Relaxed point defects in Bi2Te2Se (R-3m)

Each is one defect in a periodic cell, named by the atoms that it adds and removes. Nearby atoms may have rearranged, and its site needn't be the most stable one. Unless it was free, the lattice is the bulk crystal's, which may come from another functional.

One interstitial Cl atom (Bi20ClSe10Te20, charge +1), loosely relaxed in r2SCAN+rVV10:
51
Lattice="10.7565 -3.7261 0 -4.3026 2.4841 -10.3111 0 14.9046 0" pbc="T T T"
Se -0.038 2.468 -10.283
Se -2.25 6.177 -10.271
Se 4.272 9.834 -10.301
Se 6.338 13.676 -10.292
Se -0.038 9.949 -10.211
Se -2.137 13.634 -10.237
Bi 2.179 1.388 -8.707
Bi -2.488 16.273 -8.593
Bi 6.429 1.361 -8.532
Bi 4.293 4.989 -8.483
Bi 2.144 8.547 -8.46
Bi 4.142 12.342 -8.503
Bi -0.052 4.943 -8.438
Bi -2.17 8.699 -8.412
Bi 6.462 8.667 -8.44
Bi 0.096 12.328 -8.399
Te 6.244 11.208 -6.756
Te 4.149 -0.106 -6.695
Te -2.289 3.742 -6.72
Te 2.134 3.715 -6.748
Te 6.377 3.733 -6.68
Te -0.045 7.408 -6.665
Te 4.297 7.414 -6.67
Te 2.146 10.963 -6.696
Te -2.153 11.16 -6.656
Te 1.141 14.684 -6.458
Cl -1.411 14.934 -6.413
Te -0.006 2.463 -3.667
Te 8.589 2.462 -3.666
Te 6.395 -1.282 -3.644
Te 4.254 2.491 -3.623
Te 2.18 6.238 -3.624
Te 6.436 6.173 -3.586
Te -0.008 9.918 -3.582
Te 4.321 9.925 -3.581
Te 8.601 9.835 -3.519
Te 2.176 13.556 -3.462
Bi 8.539 -2.475 -1.944
Bi 2.092 1.244 -1.884
Bi 6.414 1.245 -1.908
Bi -0.014 4.996 -1.909
Bi 4.277 4.974 -1.856
Bi 8.583 4.923 -1.841
Bi 2.137 8.705 -1.819
Bi 6.429 8.658 -1.811
Bi 4.313 12.358 -1.753
Bi -0.031 12.33 -1.743
Se 8.645 0.068 -0.096
Se 6.402 3.644 -0.034
Se 0.008 7.428 -0.009
Se 6.433 11.15 -0.021

One interstitial Cl atom (Bi20ClSe10Te20, atomic moments summing to 0.7 μB), relaxed in r2SCAN+rVV10:
51
Lattice="10.7565 -3.7261 0 -4.3026 2.4841 -10.3111 0 14.9046 0" pbc="T T T"
Se -4.24 2.529 -10.283
Se 0.002 2.558 -10.271
Se 6.405 6.196 -10.282
Se 4.311 9.933 -10.309
Se -2.128 13.661 -10.21
Bi -2.117 8.636 -8.574
Bi 2.082 8.663 -8.574
Bi 4.253 4.922 -8.514
Bi 6.43 8.637 -8.461
Bi 0.056 12.387 -8.51
Bi 4.269 12.435 -8.483
Bi 2.14 1.262 -8.419
Bi 6.448 1.256 -8.426
Bi -0.001 4.966 -8.447
Bi -2.117 16.176 -8.439
Te -2.036 11.051 -6.862
Te 4.111 7.39 -6.841
Te 6.43 11.232 -6.752
Te 4.275 -0.006 -6.683
Te -2.175 3.748 -6.653
Te 2.119 3.727 -6.665
Te 6.445 3.79 -6.729
Te -0.027 7.48 -6.721
Te 2.173 11.121 -6.729
Te -0.006 14.856 -6.69
Cl 6.459 8.693 -5.176
Te 0.034 2.484 -3.652
Te 4.335 2.464 -3.667
Te 6.467 -1.305 -3.595
Te 8.637 2.492 -3.636
Te 6.486 6.175 -3.564
Te 2.16 6.25 -3.632
Te -0.01 9.993 -3.59
Te 2.179 13.63 -3.604
Te 4.204 10.048 -3.457
Te 8.786 9.999 -3.472
Bi 2.158 1.239 -1.875
Bi 6.466 1.226 -1.893
Bi 0.014 4.947 -1.897
Bi 4.276 4.937 -1.885
Bi 8.654 -2.436 -1.802
Bi 8.645 4.957 -1.832
Bi 2.101 8.721 -1.807
Bi 6.481 8.75 -1.833
Bi 0.07 12.449 -1.745
Bi 4.271 12.472 -1.75
Se 2.156 3.647 -0.053
Se 4.278 7.447 -0.106
Se 8.606 0.001 -0.002
Se 6.396 3.682 -0.039
Se 6.504 11.203 -0.028

One interstitial Cl atom (Bi38ClSe19Te38, charge -1), relaxed in r2SCAN+rVV10:
96
Lattice="-4.3026 9.9364 -10.3111 -15.0591 3.7261 0 -4.3026 12.4205 10.3111" pbc="T T T"
Se -19.32 13.672 -10.265
Bi -17.204 12.393 -8.451
Bi -12.914 12.431 -8.456
Bi -8.616 12.395 -8.493
Te -12.928 14.95 -6.758
Te -4.308 7.438 -6.726
Te -15.037 11.176 -6.69
Te -10.748 11.178 -6.726
Te -6.469 11.165 -6.732
Te -17.219 14.89 -6.727
Te -8.623 14.867 -6.741
Te -10.742 6.224 -3.572
Te -6.464 6.214 -3.576
Te -17.235 9.939 -3.619
Te -8.614 9.942 -3.579
Te -12.901 9.951 -3.58
Te -4.338 9.966 -3.602
Te -15.045 13.658 -3.582
Te -10.747 13.652 -3.565
Te -6.463 13.66 -3.578
Te -17.213 17.415 -3.556
Te -8.627 17.408 -3.554
Te -12.905 17.228 -3.523
Bi -12.907 19.871 -1.97
Bi -12.892 4.97 -1.855
Bi -4.298 4.956 -1.852
Bi -15.068 8.721 -1.858
Bi -17.222 12.431 -1.875
Bi -8.594 4.995 -1.81
Bi -10.742 8.715 -1.812
Bi -6.456 8.712 -1.82
Bi -12.897 12.422 -1.822
Bi -8.592 12.408 -1.811
Bi -15.067 16.118 -1.796
Bi -10.751 16.119 -1.798
Bi -19.356 16.16 -1.832
Bi -6.449 16.16 -1.85
Bi -17.247 19.896 -1.784
Bi -8.538 19.881 -1.77
Se -10.763 3.668 -0.028
Se -6.454 3.72 -0.001
Se -2.147 3.78 0.03
Se -12.954 7.44 -0.044
Se -4.294 7.433 -0.042
Se -8.611 7.516 0.039
Se -6.49 11.148 0.03
Se -15.128 11.212 -0.044
Se -10.721 11.157 0.038
Se -17.202 14.892 -0.011
Se -12.947 14.913 -0.003
Se -8.57 14.901 0.004
Se -19.365 18.645 0.012
Se -10.785 18.647 -0.021
Se -15.035 18.658 -0.017
Se -21.449 22.323 0.045
Se -12.905 22.301 -0.025
Se -17.218 22.376 0.041
Bi -10.812 6.173 1.773
Bi -6.439 6.184 1.79
Bi -12.981 9.926 1.771
Bi -4.262 9.913 1.781
Bi -10.769 13.696 1.799
Bi -6.446 13.695 1.794
Bi -17.222 17.371 1.839
Bi -12.926 17.402 1.822
Bi -8.615 17.384 1.831
Bi -15.062 21.101 1.829
Bi -10.77 21.095 1.823
Bi -15.078 6.209 1.858
Bi -17.233 9.935 1.851
Bi -15.063 13.651 1.851
Bi -19.352 21.106 1.875
Bi -8.608 9.938 2.026
Te -10.948 8.6 3.479
Te -6.284 8.597 3.513
Te -8.611 12.615 3.526
Te -15.077 8.708 3.592
Te -17.206 12.427 3.597
Te -12.888 12.397 3.557
Te -19.368 16.117 3.558
Te -15.054 16.146 3.586
Te -6.464 16.149 3.588
Te -10.77 16.16 3.569
Te -17.182 19.842 3.605
Te -12.904 19.873 3.585
Cl -8.602 9.935 5.125
Te -15.059 11.173 6.71
Te -17.196 14.89 6.727
Te -12.895 14.942 6.747
Te -19.361 18.641 6.728
Te -10.899 11.256 6.798
Te -6.291 11.257 6.838
Te -8.585 14.858 6.76
Bi -15.039 13.66 8.465
Bi -10.772 13.682 8.517
Bi -6.403 13.695 8.54
